Relaxed point defects in Hg2ZnTe3 (Cc)

Each is one defect in a periodic cell, named by the atoms that it adds and removes. Nearby atoms may have rearranged, and its site needn't be the most stable one. Unless it was free, the lattice is the bulk crystal's, which may come from another functional.

One interstitial Ag atom (AgHg4Te6Zn2), relaxed in r2SCAN+rVV10 with the lattice free:
13
Lattice="2.6356 0.0499 -7.3915 -7.8992 -0.0265 0.0292 -3.9266 6.9599 -0.0224" pbc="T T T"
Hg -5.151 1.337 -7.337
Zn -5.201 5.977 -7.307
Ag -8.095 5.583 -5.375
Te -5.29 5.957 -4.623
Te -1.413 3.14 -4.489
Te -5.206 1.233 -4.431
Hg -2.575 5.689 -3.717
Zn -2.729 1.018 -3.529
Hg -6.613 3.582 -3.541
Te -2.6 1.046 -0.889
Te -10.342 5.844 -0.805
Te -6.588 3.726 -0.715
Hg -3.849 3.432 -0.026

One interstitial O atom (Hg24OTe36Zn12), relaxed in r2SCAN+rVV10 with the lattice free:
73
Lattice="-0.0002 -13.5284 -0.0122 9.1082 -20.2858 7.3785 -5.1429 0.0131 14.795" pbc="T T T"
Te -0.022 -7.794 2.653
Te -0.057 -3.553 2.83
Te 0.123 -12.411 2.853
Hg 2.634 -16.872 3.635
Zn 2.616 -12.489 3.696
Hg -1.249 -10.105 3.737
Hg 2.603 -7.899 3.702
Te 2.601 -12.543 6.346
Te -1.326 -5.785 6.343
Te 6.478 -23.505 6.41
Te 6.666 -28.146 6.455
Te 2.735 -21.464 6.503
Te 6.416 -19.198 6.51
Te 2.539 -16.789 6.47
Te -1.156 -14.686 6.512
Te -1.344 -10.044 6.546
Hg 5.241 -25.861 7.342
Hg 9.088 -32.672 7.404
Hg 9.099 -23.813 7.392
Zn 5.227 -21.393 7.367
Hg 1.306 -19.176 7.351
Hg 5.183 -16.792 7.403
Zn 1.336 -14.63 7.369
Hg 1.339 -10.238 7.379
Hg -2.544 -3.451 7.385
Te 5.19 -21.335 10.007
Te 1.305 -14.547 10.027
Te -2.601 -7.791 10.039
Te 5.344 -25.931 10.167
Te 1.44 -19.176 10.167
Te 5.196 -16.98 10.185
Te -2.491 -12.461 10.204
Te 1.267 -10.318 10.2
Te -2.616 -3.54 10.218
Zn 3.97 -19.171 10.895
Hg 0.072 -16.871 11.047
Zn 0.006 -12.478 11.039
Zn 7.819 -26.002 11.066
Hg 3.947 -23.65 11.06
Hg 7.803 -21.457 11.079
Hg 3.911 -14.649 11.133
Hg -3.831 -10.121 11.052
Hg 0.028 -7.939 11.073
Zn -3.833 -5.701 11.102
Hg -3.729 -1.215 11.342
Te 3.96 -19.27 13.511
Te 0.015 -12.562 13.711
Te -3.847 -5.779 13.758
Te 4.042 -28.26 13.924
Te 3.894 -23.579 13.87
Te 0.152 -21.484 13.876
Te -0.01 -16.776 13.881
Te -3.927 -10.024 13.879
Te -3.699 -14.69 14.109
Zn 2.691 -21.351 14.519
Hg 2.648 -25.954 14.719
Hg 2.655 -17.118 14.712
Hg -1.256 -10.266 14.72
Hg 6.468 -32.725 14.757
Zn 6.537 -28.154 14.758
Hg -1.187 -19.174 14.756
Zn -5.118 -7.855 14.792
Zn -1.184 -14.62 14.851
O 2.997 -20.625 16.225
Te -1.21 -14.54 17.489
Te 2.8 -25.993 17.555
Te -1.101 -19.163 17.6
Te 2.614 -17.177 17.551
Te -1.37 -10.298 17.555
Te 2.646 -21.294 17.982
Hg 1.293 -23.782 18.328
Hg 1.453 -14.801 18.439
Zn 1.289 -19.151 18.7

One interstitial P atom (Hg24PTe36Zn12), relaxed in r2SCAN+rVV10 with the lattice free:
73
Lattice="-9.1187 6.7596 -7.3735 9.0966 -20.4121 7.2781 -5.074 0.0951 14.743" pbc="T T T"
Hg -6.47 3.531 -3.722
Te -2.472 -7.949 -0.997
Te -2.61 1.013 -1.015
Te -6.353 -1.151 -0.929
Te -6.544 3.548 -0.906
Te -10.263 5.692 -0.933
Te -2.709 -3.229 -0.669
Hg -7.764 1.135 -0.072
Hg -3.899 -5.724 -0.019
Zn -3.916 -1.016 0.095
Te -0.098 -7.804 2.565
Te 0.095 -12.477 2.724
Te -4 -1.004 2.734
Te -3.808 -5.617 2.814
Te -0.042 -3.529 2.798
Te -7.681 1.176 2.76
Zn 2.59 -12.507 3.585
Hg -1.251 -10.166 3.64
Hg 2.508 -7.858 3.605
Zn -1.297 -5.696 3.629
Hg -1.31 -1.139 3.59
Zn -5.198 1.168 3.627
Hg -8.967 3.5 3.699
Hg -5.253 -3.376 3.831
Te 2.616 -12.6 6.242
Te -4.882 -8.354 6.207
Te -1.304 -5.787 6.292
Te -5.188 1.16 6.278
Te -1.218 -10.055 6.45
Te -8.901 -1.135 6.425
Te -9.147 3.528 6.511
Te -12.941 5.716 6.518
Te -5.065 -3.005 6.666
Hg -6.315 -6.307 7.053
Hg 5.263 -17.033 7.166
Zn 1.32 -14.69 7.207
Hg -2.582 -12.412 7.202
Hg 1.481 -10.258 7.333
Zn -2.509 -7.914 7.309
Zn -6.453 -0.854 7.315
Hg -10.314 1.102 7.411
Hg -2.264 -3.428 7.463
P -6.723 -4.262 8.257
Te 1.263 -14.583 9.85
Te 5.217 -17.151 10
Te -2.566 -12.381 10.017
Te -2.638 -7.764 9.952
Te -6.505 -0.865 10.002
Te 1.249 -10.307 10.145
Te -2.56 -3.409 10.238
Te -10.189 1.267 10.21
Te -6.307 -5.266 10.592
Hg 3.937 -14.765 10.703
Zn -0.083 -12.493 10.792
Hg 0.007 -7.888 10.956
Zn -3.703 -5.624 11.052
Hg -3.875 -1.027 11.08
Zn -7.695 1.231 11.077
Hg -3.801 -10.084 11.192
Hg -7.999 -2.865 11.347
Te -0.027 -12.814 13.385
Te -3.807 -5.766 13.703
Te -3.561 -9.972 13.945
Zn -1.36 -14.718 14.576
Hg -5.06 -12.206 14.613
Zn -5.057 -7.932 14.632
Hg -5.029 -3.45 14.708
Hg 2.555 -17.108 14.793
Hg -0.311 -10.47 14.845
Te -1.226 -14.475 17.232
Te -1.31 -10.194 17.482
Te 2.645 -16.982 17.566
Hg 1.427 -14.512 18.235

One interstitial B atom (BHg24Te36Zn12), relaxed in r2SCAN+rVV10 with the lattice free:
73
Lattice="8.9984 -6.8527 7.3479 18.1027 0.0174 14.5805 -5.1559 -0.1658 14.6381" pbc="T T T"
Te 6.536 -1.341 6.525
Hg 9.009 -5.677 7.347
Hg 5.126 -3.702 7.259
Zn 9.034 -1.177 7.34
Zn 1.212 -1.259 7.364
Te 1.182 -1.181 10.007
Te 9.091 -1.094 9.981
Te 5.07 -3.609 10.075
Te 9.074 -5.721 10.179
Hg 7.73 -3.351 10.993
Hg 3.807 -1.262 11.05
Hg 11.771 -1.338 10.98
Zn 11.518 -5.953 11.083
Te 15.214 -3.662 13.549
Te 11.437 -5.999 13.716
Te 7.627 -3.329 13.811
Te 11.677 -1.263 13.787
Te 3.897 -1.158 13.875
Zn 14.216 -1.287 14.413
Hg 6.416 -5.754 14.622
Hg 2.648 -3.588 14.632
Hg 10.308 -3.584 14.669
Zn -1.377 -1.327 14.657
Zn 6.407 -1.153 14.653
Hg 14.043 -6.001 14.788
Te 14.241 -1.115 17.093
Te 17.879 -3.651 17.313
Te -1.488 -1.362 17.303
Te 6.294 -1.028 17.305
Te 6.677 -5.664 17.454
Te 10.283 -3.637 17.487
Te 2.519 -3.473 17.472
Te 14.235 -5.8 17.552
Hg 20.542 -3.581 18.197
Zn 16.769 -5.853 18.272
Hg 12.981 -3.341 18.274
Hg 8.95 -1.266 18.289
Hg 16.841 -1.192 18.268
Zn 9.129 -5.829 18.355
Hg 5.21 -3.428 18.39
Hg 1.082 -1.272 18.378
Te 24.51 -5.987 20.824
Te 16.684 -5.942 20.926
Te 8.902 -6.068 20.998
Te 20.542 -3.39 21.025
Te 12.776 -3.359 21.113
Te 9.145 -1.307 21.131
Te 16.833 -1.272 21.084
Te 5.197 -3.486 21.22
Zn 11.693 -1.039 21.698
Hg 19.311 -5.747 21.932
Hg 15.465 -3.606 21.905
Hg 11.483 -5.686 22.119
Hg 7.923 -3.668 22.109
Te 12.213 -0.225 24.166
Te 19.425 -5.847 24.74
Te 15.347 -3.721 24.745
Te 11.339 -5.699 25.03
Te 7.876 -4.036 25
Hg 10.916 -2.286 25.152
Zn 21.986 -5.815 25.365
Hg 18.067 -3.533 25.589
Hg 14.624 -1.166 25.605
Zn 13.996 -5.792 25.703
B 9.985 -4.035 25.904
Te 21.954 -5.832 28.002
Te 14.107 -6.072 28.31
Te 18.017 -3.443 28.41
Te 14.228 -1.372 28.38
Hg 12.785 -3.717 29.098
Hg 16.775 -5.803 29.246
Te 16.918 -5.984 32.069
Zn 19.406 -5.639 32.85
